Relaxed structures: P-3m1 Ge2Sb2Te5(0001) on R-3m MgB9N(10-11)

5 cells of Ge2Sb2Te5(0001) on 2 of MgB9N(10-11), with [1-100] along [1-10-1]; the film is strained by +0.9% and −4.8% in the plane and +2.1% along its normal. The learned potential PET-MAD placed the film on the substrate, for up to three pairs of terminations. DFT then relaxed up to 6 Å on each side of the interface, with the rest of the substrate held and the rest of the film rigid, and the same atoms of each slab alone.

The interface (144 B, 20 Ge, 16 Mg, 16 N, 20 Sb and 50 Te atoms), relaxed in r2SCAN+rVV10:
266
Lattice="2.7379 6.8397 0 -8.2138 6.8397 0 0 0 64.8" pbc="T T F"
B -1.346 2.938 6.712
B -2.734 3.965 6.657
B -6.867 9.777 6.712
B -4.084 9.778 6.712
B -1.391 9.777 6.712
B -5.472 10.805 6.657
B -6.304 8.076 6.759
B -4.649 8.076 6.758
B -0.828 8.076 6.759
B 0.827 8.076 6.758
Mg -5.486 5.531 6.905
Mg -0.01 5.531 6.905
N 0.002 3.392 7.198
N -2.736 10.232 7.198
B -2.738 5.515 7.266
B -5.476 12.354 7.266
B -7.364 6.999 7.432
B -3.589 6.996 7.432
B -1.888 6.999 7.432
B 1.886 6.996 7.432
B -2.738 2.495 7.651
B -5.476 9.335 7.651
B 0.001 3.464 8.739
B -2.737 10.303 8.739
B -3.601 5.846 8.778
B -1.873 5.848 8.779
B 1.875 5.846 8.778
B -4.611 12.687 8.779
B 0 0.511 8.933
B -2.738 7.351 8.933
N -2.737 2.559 9.148
N -5.475 9.398 9.148
Mg -5.476 7.358 9.482
Mg 0 7.358 9.482
B -4.591 4.764 9.621
B -0.884 4.764 9.62
B 0.885 4.764 9.621
B -3.622 11.603 9.62
B -1.453 3.057 9.73
B -6.759 9.896 9.73
B -4.191 9.897 9.73
B -1.283 9.896 9.73
B 0.001 1.99 9.76
B -2.737 8.829 9.76
B -5.476 5.102 11.119
B 0 5.102 11.119
B -0.885 2.356 11.246
B 0.885 2.356 11.246
B -4.021 4.058 11.18
B -1.455 4.058 11.18
B 1.455 4.058 11.18
B -3.623 9.195 11.246
B -1.853 9.195 11.246
B -4.193 10.898 11.18
Mg -2.738 6.589 11.34
Mg -5.476 13.429 11.34
N -2.738 4.56 11.822
N -5.476 11.4 11.822
B -5.476 6.584 11.932
B 0 6.584 11.932
B 0 3.627 12.146
B -6.347 8.106 12.088
B -4.605 8.106 12.088
B -0.871 8.106 12.088
B 0.871 8.106 12.088
B -2.738 10.467 12.146
B -2.738 4.572 13.342
B -5.476 11.412 13.342
B -6.347 6.933 13.4
B -4.605 6.933 13.4
B -0.871 6.933 13.4
B 0.871 6.933 13.4
B -5.476 8.454 13.556
B 0 8.454 13.556
N 0 3.639 13.666
N -2.738 10.479 13.666
Mg 0 1.61 14.148
Mg -2.738 8.45 14.148
B -3.623 5.843 14.241
B -1.853 5.843 14.241
B 1.853 5.843 14.241
B -4.591 12.683 14.241
B -4.193 4.141 14.308
B -1.283 4.141 14.308
B 1.283 4.141 14.308
B -4.021 10.981 14.308
B -2.738 3.097 14.368
B -5.476 9.937 14.368
B -2.738 6.198 15.733
B -5.476 13.037 15.733
B -4.193 5.154 15.794
B -1.283 5.154 15.794
B 1.283 5.154 15.794
B -4.021 11.994 15.794
B -3.623 3.452 15.86
B -1.853 3.452 15.86
B -6.361 10.291 15.86
B -4.591 10.291 15.86
Mg -5.476 7.685 15.954
Mg 0 7.685 15.954
N -5.476 5.656 16.436
N 0 5.656 16.436
B 0 0.841 16.546
B -2.738 7.68 16.546
B -0.871 2.362 16.701
B 0.871 2.362 16.701
B -3.609 9.202 16.701
B -1.867 9.202 16.701
B -2.738 4.723 16.759
B -5.476 11.563 16.759
B -0.871 1.19 18.014
B -5.476 5.668 17.956
B 0 5.668 17.956
B -7.342 8.029 18.014
B -3.609 8.029 18.014
B -1.867 8.029 18.014
B 0 2.711 18.17
B -2.738 9.55 18.17
N -2.738 4.735 18.279
N -5.476 11.575 18.279
Mg -2.738 2.706 18.762
Mg -5.476 9.546 18.762
B -4.021 5.237 18.922
B -1.455 5.237 18.922
B 1.455 5.237 18.922
B -6.361 6.939 18.855
B -4.591 6.939 18.855
B -0.885 6.939 18.855
B 0.885 6.939 18.855
B -4.193 12.077 18.922
B 0 4.193 18.982
B -2.738 11.033 18.982
B -5.475 7.297 20.349
B -4.016 6.247 20.424
B -1.454 6.249 20.423
B -6.919 6.251 20.372
B 1.442 6.253 20.375
B -0.005 7.299 20.355
Mg -0.004 2.001 20.534
B -4.586 4.545 20.473
B -0.886 4.544 20.481
B 0.888 4.552 20.479
B -3.628 11.383 20.476
Mg -2.738 8.774 20.613
N -5.476 13.614 20.941
N -2.733 6.726 21.099
B -5.497 8.778 21.164
B 0.006 8.78 21.175
B -3.607 3.47 21.331
B -1.868 3.457 21.331
B -6.354 10.306 21.328
B -4.613 10.294 21.326
B -5.471 5.81 21.37
B -0.007 5.816 21.379
B -5.475 13.615 22.402
B -2.732 6.772 22.634
B -4.632 9.106 22.64
B -0.892 9.157 22.643
B -1.924 2.291 22.693
B -6.344 9.147 22.665
B -2.729 3.818 22.817
B -5.481 10.619 22.824
N -5.466 5.826 22.915
N -0.008 5.827 22.93
B -0.873 1.15 23.335
B 1.336 6.331 23.332
B -6.798 6.35 23.315
B -7.369 8.008 23.32
Mg -2.809 10.55 23.286
Mg -0.079 3.76 23.369
B -5.478 12.17 23.411
B -4.205 6.424 23.517
B -3.641 8.058 23.496
B -1.943 8.126 23.475
B -2.697 5.289 23.64
B -1.286 6.322 23.577
Te -8.133 6.832 25.23
Te -0.878 7.634 25.518
Te -3.896 5.244 25.599
Te -4.642 9.266 26.127
Te -0.038 3.614 26.329
Sb -2.975 7.334 27.451
Sb -4.144 11.82 27.792
Sb 1.142 5.766 27.866
Sb -6.752 8.353 27.934
Sb -2.471 3.254 28.116
Te -1.574 5.318 29.899
Te -0.983 1.341 29.984
Te -5.329 6.768 30.028
Te -2.118 9.488 29.956
Te -5.935 10.865 29.996
Ge -0.054 3.518 31.643
Ge -3.888 4.886 31.643
Ge -0.602 7.622 31.643
Ge -4.435 8.99 31.643
Ge -4.983 13.094 31.643
Te -2.427 3.059 33.397
Te 0.859 5.795 33.397
Te -2.975 7.162 33.397
Te -6.808 8.53 33.397
Te -3.522 11.266 33.397
Ge -0.962 1.232 35.15
Ge -1.51 5.335 35.15
Ge -5.343 6.703 35.15
Ge -2.058 9.439 35.15
Ge -5.891 10.807 35.15
Te -0.043 3.49 36.84
Te -3.876 4.858 36.84
Te -0.591 7.594 36.84
Te -4.424 8.962 36.84
Te -4.972 13.066 36.84
Sb -2.416 3.021 38.911
Sb 0.869 5.757 38.911
Sb -2.964 7.125 38.911
Sb -6.797 8.493 38.911
Sb -3.512 11.229 38.911
Te -0.94 1.166 40.648
Te -1.488 5.27 40.648
Te -5.321 6.638 40.648
Te -2.036 9.374 40.648
Te -5.869 10.741 40.648
Te -0.08 3.584 43.846
Te -3.913 4.952 43.846
Te -0.628 7.688 43.846
Te -4.461 9.056 43.846
Te -5.009 13.16 43.846
Sb -2.437 3.096 45.583
Sb 0.848 5.832 45.583
Sb -2.985 7.2 45.583
Sb -6.818 8.568 45.583
Sb -3.532 11.304 45.583
Te -0.976 1.259 47.659
Te -1.523 5.363 47.659
Te -5.356 6.731 47.659
Te -2.071 9.467 47.659
Te -5.904 10.835 47.659
Ge -0.054 3.518 49.347
Ge -3.888 4.886 49.347
Ge -0.602 7.622 49.347
Ge -4.435 8.99 49.347
Ge -4.983 13.094 49.347
Te -2.427 3.059 51.101
Te 0.859 5.795 51.101
Te -2.975 7.162 51.101
Te -6.808 8.53 51.101
Te -3.522 11.266 51.101
Ge -0.962 1.232 52.854
Ge -1.51 5.335 52.854
Ge -5.343 6.703 52.854
Ge -2.058 9.439 52.854
Ge -5.891 10.807 52.854
Te -0.029 3.45 54.538
Te -3.863 4.818 54.538
Te -0.577 7.554 54.538
Te -4.41 8.922 54.538
Te -4.958 13.026 54.538
Sb -2.393 2.934 56.593
Sb 0.893 5.67 56.593
Sb -2.94 7.038 56.593
Sb -6.773 8.406 56.593
Sb -3.488 11.142 56.593
Te -0.909 1.061 58.33
Te -1.456 5.165 58.33
Te -5.289 6.533 58.33
Te -2.004 9.269 58.33
Te -5.837 10.637 58.33

The strained slab of P-3m1 Ge2Sb2Te5(0001) alone (20 Ge, 20 Sb and 50 Te atoms), relaxed in r2SCAN+rVV10:
90
Lattice="2.7379 6.8397 0 -8.2138 6.8397 0 0 0 46.08" pbc="T T F"
Te -0.21 3.842 6.953
Te -4.041 5.208 6.953
Te -7.876 6.576 6.955
Te -0.76 7.945 6.956
Te -4.59 9.312 6.955
Sb -2.556 3.341 8.696
Sb 0.728 6.076 8.695
Sb -3.105 7.443 8.696
Sb -6.937 8.813 8.696
Sb -3.649 11.545 8.695
Te -1.088 1.457 10.756
Te -1.634 5.564 10.755
Te -5.466 6.929 10.754
Te -2.181 9.666 10.755
Te -6.014 11.034 10.755
Ge -0.147 3.67 12.44
Ge -3.98 5.038 12.44
Ge -0.695 7.774 12.44
Ge -4.528 9.142 12.44
Ge -5.075 13.245 12.44
Te -2.52 3.211 14.194
Te 0.766 5.946 14.194
Te -3.067 7.314 14.194
Te -6.9 8.682 14.194
Te -3.615 11.418 14.194
Ge -1.055 1.383 15.947
Ge -1.603 5.487 15.947
Ge -5.436 6.855 15.947
Ge -2.15 9.591 15.947
Ge -5.983 10.959 15.947
Te -0.136 3.642 17.636
Te -3.969 5.01 17.636
Te -0.684 7.746 17.636
Te -4.517 9.114 17.636
Te -5.064 13.218 17.636
Sb -2.509 3.173 19.707
Sb 0.777 5.909 19.707
Sb -3.057 7.277 19.707
Sb -6.89 8.645 19.707
Sb -3.604 11.381 19.707
Te -1.033 1.318 21.444
Te -1.581 5.421 21.444
Te -5.414 6.789 21.444
Te -2.128 9.525 21.444
Te -5.961 10.893 21.444
Te -0.173 3.736 24.642
Te -4.006 5.104 24.642
Te -0.721 7.84 24.642
Te -4.554 9.208 24.642
Te -5.101 13.311 24.642
Sb -2.53 3.248 26.38
Sb 0.756 5.984 26.38
Sb -3.077 7.352 26.38
Sb -6.91 8.72 26.38
Sb -3.625 11.456 26.38
Te -1.068 1.411 28.455
Te -1.616 5.515 28.455
Te -5.449 6.883 28.455
Te -2.163 9.618 28.455
Te -5.997 10.986 28.455
Ge -0.147 3.67 30.143
Ge -3.98 5.038 30.143
Ge -0.695 7.774 30.143
Ge -4.528 9.142 30.143
Ge -5.075 13.245 30.143
Te -2.52 3.211 31.897
Te 0.766 5.946 31.897
Te -3.067 7.314 31.897
Te -6.9 8.682 31.897
Te -3.615 11.418 31.897
Ge -1.055 1.383 33.65
Ge -1.603 5.487 33.65
Ge -5.436 6.855 33.65
Ge -2.15 9.591 33.65
Ge -5.983 10.959 33.65
Te -0.122 3.602 35.335
Te -3.955 4.97 35.335
Te -0.67 7.705 35.335
Te -4.503 9.073 35.335
Te -5.05 13.177 35.335
Sb -2.485 3.086 37.389
Sb 0.8 5.822 37.389
Sb -3.033 7.19 37.389
Sb -6.866 8.558 37.389
Sb -3.58 11.293 37.389
Te -1.001 1.213 39.127
Te -1.549 5.316 39.127
Te -5.382 6.684 39.127
Te -2.096 9.42 39.127
Te -5.929 10.788 39.127

The interface (144 B, 20 Ge, 16 Mg, 16 N, 20 Sb and 50 Te atoms), relaxed in r2SCAN+rVV10:
266
Lattice="2.7379 6.8397 0 -8.2138 6.8397 0 0 0 64.8" pbc="T T F"
B 0 3.509 6.671
B -2.738 10.348 6.671
B -0.003 0.467 6.819
B -3.538 5.949 6.774
B 1.938 5.949 6.774
B -1.937 5.95 6.774
B -2.741 7.307 6.819
B -4.675 12.79 6.774
N -2.737 2.497 6.919
N -5.475 9.336 6.919
Mg -5.471 7.343 7.14
Mg 0.005 7.343 7.14
B -4.571 4.779 7.343
B -0.9 4.781 7.34
B 0.905 4.779 7.343
B -3.638 11.621 7.34
B -1.503 3.034 7.407
B -6.711 9.876 7.404
B -4.241 9.874 7.407
B -1.235 9.876 7.404
B 0.001 2.02 7.452
B -2.737 8.86 7.452
B -4.022 4.061 8.928
B -1.452 4.062 8.928
B 1.453 4.06 8.928
B -5.475 5.128 8.867
B 0.001 5.128 8.867
B -4.19 10.902 8.928
B -0.881 2.346 8.995
B 0.882 2.346 8.994
B -3.619 9.186 8.995
B -1.856 9.186 8.994
Mg -2.738 6.588 9.17
Mg -5.476 13.428 9.17
N -2.737 4.525 9.567
N -5.475 11.364 9.567
B -5.476 6.608 9.66
B 0 6.608 9.66
B -6.347 8.105 9.828
B -4.605 8.107 9.83
B -0.872 8.105 9.828
B 0.871 8.107 9.83
B 0.001 3.638 9.865
B -2.737 10.478 9.865
B -2.738 4.572 11.068
B -6.347 6.933 11.126
B -4.605 6.933 11.126
B -0.871 6.933 11.126
B 0.871 6.933 11.126
B -5.476 11.412 11.068
B -5.476 8.454 11.281
B 0 8.454 11.281
N 0 3.639 11.391
N -2.738 10.479 11.391
Mg 0 1.61 11.873
Mg -2.738 8.45 11.873
B -4.193 4.141 12.033
B -1.283 4.141 12.033
B 1.283 4.141 12.033
B -3.623 5.843 11.967
B -1.853 5.843 11.967
B 1.853 5.843 11.967
B -4.021 10.981 12.033
B -4.591 12.683 11.967
B -2.738 3.097 12.094
B -5.476 9.937 12.094
B -4.193 5.154 13.519
B -1.283 5.154 13.519
B 1.283 5.154 13.519
B -2.738 6.198 13.459
B -4.021 11.994 13.519
B -5.476 13.037 13.459
B -3.623 3.452 13.586
B -1.853 3.452 13.586
B -6.361 10.291 13.586
B -4.591 10.291 13.586
Mg -5.476 7.685 13.68
Mg 0 7.685 13.68
N -5.476 5.656 14.161
N 0 5.656 14.161
B 0 0.841 14.271
B -2.738 7.68 14.271
B -0.871 2.362 14.427
B 0.871 2.362 14.427
B -3.609 9.202 14.427
B -1.867 9.202 14.427
B -2.738 4.723 14.485
B -5.476 11.563 14.485
B -0.871 1.19 15.74
B -5.476 5.668 15.682
B 0 5.668 15.682
B -7.342 8.029 15.74
B -3.609 8.029 15.74
B -1.867 8.029 15.74
B 0 2.711 15.895
B -2.738 9.55 15.895
N -2.738 4.735 16.005
N -5.476 11.575 16.005
Mg -2.738 2.706 16.487
Mg -5.476 9.546 16.487
B -4.021 5.237 16.647
B -1.455 5.237 16.647
B 1.455 5.237 16.647
B -6.361 6.939 16.581
B -4.591 6.939 16.581
B -0.885 6.939 16.581
B 0.885 6.939 16.581
B -4.193 12.077 16.647
B 0 4.193 16.708
B -2.738 11.033 16.708
B -6.931 6.25 18.133
B -4.021 6.25 18.133
B -1.455 6.25 18.133
B 1.455 6.25 18.133
B -5.476 7.294 18.073
B 0 7.294 18.073
B -4.591 4.548 18.2
B -0.885 4.548 18.2
B 0.885 4.548 18.2
B -3.623 11.387 18.2
Mg 0 1.942 18.293
Mg -2.738 8.781 18.293
N -2.738 6.752 18.775
N -5.476 13.592 18.775
B -5.476 8.776 18.885
B 0 8.776 18.885
B -3.609 3.458 19.041
B -1.867 3.458 19.041
B -6.347 10.298 19.041
B -4.605 10.298 19.041
B -5.476 5.819 19.099
B 0 5.819 19.099
B -2.735 6.76 20.302
B -6.341 9.121 20.348
B -5.477 13.596 20.301
B -1.869 2.284 20.351
B -4.605 9.125 20.353
B -0.865 9.119 20.36
B -2.738 3.809 20.504
B -5.476 10.645 20.517
N -5.477 5.86 20.605
N 0.002 5.856 20.622
Mg 0.012 3.797 20.956
Mg -2.731 10.646 20.951
B -0.887 1.197 21.192
B -4.191 6.337 21.242
B -7.328 8.037 21.178
B -3.62 8.037 21.196
B -1.848 8.033 21.216
B -2.741 5.292 21.321
B -6.758 6.336 21.253
B -1.286 6.329 21.269
B 1.288 6.335 21.27
B -5.473 12.133 21.343
B 0.002 1.554 22.681
B -6.706 7.393 22.742
B -4.244 7.38 22.739
B -2.748 8.365 22.736
B -3.672 5.653 22.828
B -1.244 7.37 22.801
B 1.246 7.387 22.777
Mg -2.735 3.018 22.947
B -1.846 5.638 22.871
B 1.84 5.673 22.893
B -4.545 12.511 22.872
Mg -5.49 9.875 23.021
B 0.033 3.105 23.299
B -4.621 4.43 23.342
N -5.475 7.884 23.32
N 0.001 7.867 23.339
B -2.712 9.943 23.266
B -0.839 4.437 23.37
B 0.852 4.453 23.382
B -3.567 11.292 23.382
B 0.032 0.117 23.667
B -2.785 6.894 23.667
Te -3.593 6.903 25.824
Te -7.741 7.88 25.758
Te -3.186 2.768 25.999
Te 0.089 5.5 25.985
Te -4.403 10.833 26.05
Sb -2.261 5.016 27.671
Sb -6.254 6.249 27.684
Sb 0.961 7.705 27.669
Sb -2.777 9.069 27.739
Sb -6.678 10.498 27.841
Te -5.701 12.639 29.722
Te -4.633 4.434 29.82
Te -1.308 7.194 29.847
Te -5.202 8.511 29.79
Te -0.81 3.084 29.866
Ge 0.151 5.298 31.501
Ge -3.682 6.666 31.501
Ge -7.515 8.034 31.501
Ge -0.396 9.401 31.501
Ge -4.229 10.769 31.501
Te -2.221 4.838 33.255
Te -6.054 6.206 33.255
Te 1.064 7.574 33.255
Te -2.769 8.942 33.255
Te -6.602 10.31 33.255
Ge -0.757 3.011 35.008
Ge -4.59 4.379 35.008
Ge -1.304 7.115 35.008
Ge -5.137 8.483 35.008
Ge -5.685 12.586 35.008
Te 0.162 5.27 36.698
Te -3.671 6.638 36.698
Te -7.504 8.006 36.698
Te -0.385 9.373 36.698
Te -4.218 10.742 36.698
Sb -2.211 4.801 38.769
Sb -6.044 6.169 38.769
Sb 1.075 7.537 38.769
Sb -2.758 8.905 38.769
Sb -6.591 10.272 38.769
Te -0.735 2.945 40.505
Te -4.568 4.313 40.505
Te -1.282 7.049 40.505
Te -5.115 8.417 40.505
Te -5.663 12.521 40.505
Te 0.125 5.363 43.703
Te -3.708 6.731 43.703
Te -7.541 8.099 43.703
Te -0.422 9.467 43.703
Te -4.255 10.835 43.703
Sb -2.231 4.876 45.441
Sb -6.064 6.244 45.441
Sb 1.054 7.612 45.441
Sb -2.779 8.979 45.441
Sb -6.612 10.347 45.441
Te -0.77 3.038 47.517
Te -4.603 4.407 47.517
Te -1.318 7.142 47.517
Te -5.151 8.51 47.517
Te -5.698 12.614 47.517
Ge 0.151 5.298 49.204
Ge -3.682 6.666 49.204
Ge -7.515 8.034 49.204
Ge -0.396 9.401 49.204
Ge -4.229 10.769 49.204
Te -2.221 4.838 50.958
Te -6.054 6.206 50.958
Te 1.064 7.574 50.958
Te -2.769 8.942 50.958
Te -6.602 10.31 50.958
Ge -0.757 3.011 52.711
Ge -4.59 4.379 52.711
Ge -1.304 7.115 52.711
Ge -5.137 8.483 52.711
Ge -5.685 12.586 52.711
Te 0.176 5.229 54.396
Te -3.657 6.597 54.396
Te -7.49 7.965 54.396
Te -0.371 9.333 54.396
Te -4.204 10.701 54.396
Sb -2.187 4.714 56.45
Sb -6.02 6.082 56.45
Sb 1.099 7.449 56.45
Sb -2.734 8.817 56.45
Sb -6.568 10.185 56.45
Te -0.703 2.84 58.188
Te -4.536 4.208 58.188
Te -1.25 6.944 58.188
Te -5.083 8.312 58.188
Te -5.631 12.416 58.188
